Tetragonal TlAl2CAs from first principles

TlAl2CAs was derived from TlAl2CP (P4mm; itself a randomly generated crystal) by replacing P by As.

How was it computed?
We optimised the atoms and lattice with plane-wave rev-vdW-DF2 in VASP, keeping the symmetry.

Computing times, on virtual CPUs of a shared server
Method | k-points | One run
rev-vdW-DF2 (VASP) | 9×9×5 | not given
rSCAN (GPAW) | 9×9×5 | 2.2 min on 2 CPUs
One run is the wall time to compute the 5-atom cell from scratch, at fixed geometry with those k-points, plus any analysis of its bands, orbitals and charges, which differs between methods.

A machine-learned potential finds that this structure, once disturbed, distorts and gains at least 6 meV per atom. The density of states is a broadened average over interpolated bands, and can be 20% or more from the value at the Fermi level itself. The orbitals' densities at the program's own Fermi level add up to more than the rev-vdW-DF2 density of states. Two such values in three are over 10% too low, and some by half. The formation energy's elemental references include diamond-cubic C.

Where are the atoms?
data_TlAl2CAs
_symmetry_space_group_name_H-M 'P4mm'
_symmetry_Int_Tables_number 99
_cell_length_a 3.856
_cell_length_b 3.856
_cell_length_c 6.956
_cell_angle_alpha 90
_cell_angle_beta 90
_cell_angle_gamma 90
loop_
_atom_site_label
_atom_site_fract_x
_atom_site_fract_y
_atom_site_fract_z
C1 0.5 0.5 0.3339
Al1 0 0.5 0.4349
As1 0 0 0.6673
Tl1 0.5 0.5 0.9464

What does the calculation predict?
Method | Formation energy (eV/atom) | Volume per atom (Å³) | Density of states at E_F (states/eV per atom) | Highest phonon at Γ (cm⁻¹)
rev-vdW-DF2 | 0.116 | 20.68 | 0.10 | 583

It has no band gap in rev-vdW-DF2.

What is known of its stability?
At 0 K, rev-vdW-DF2 finds no imaginary vibration at the zone centre. In rev-vdW-DF2 it is unstable against its elements.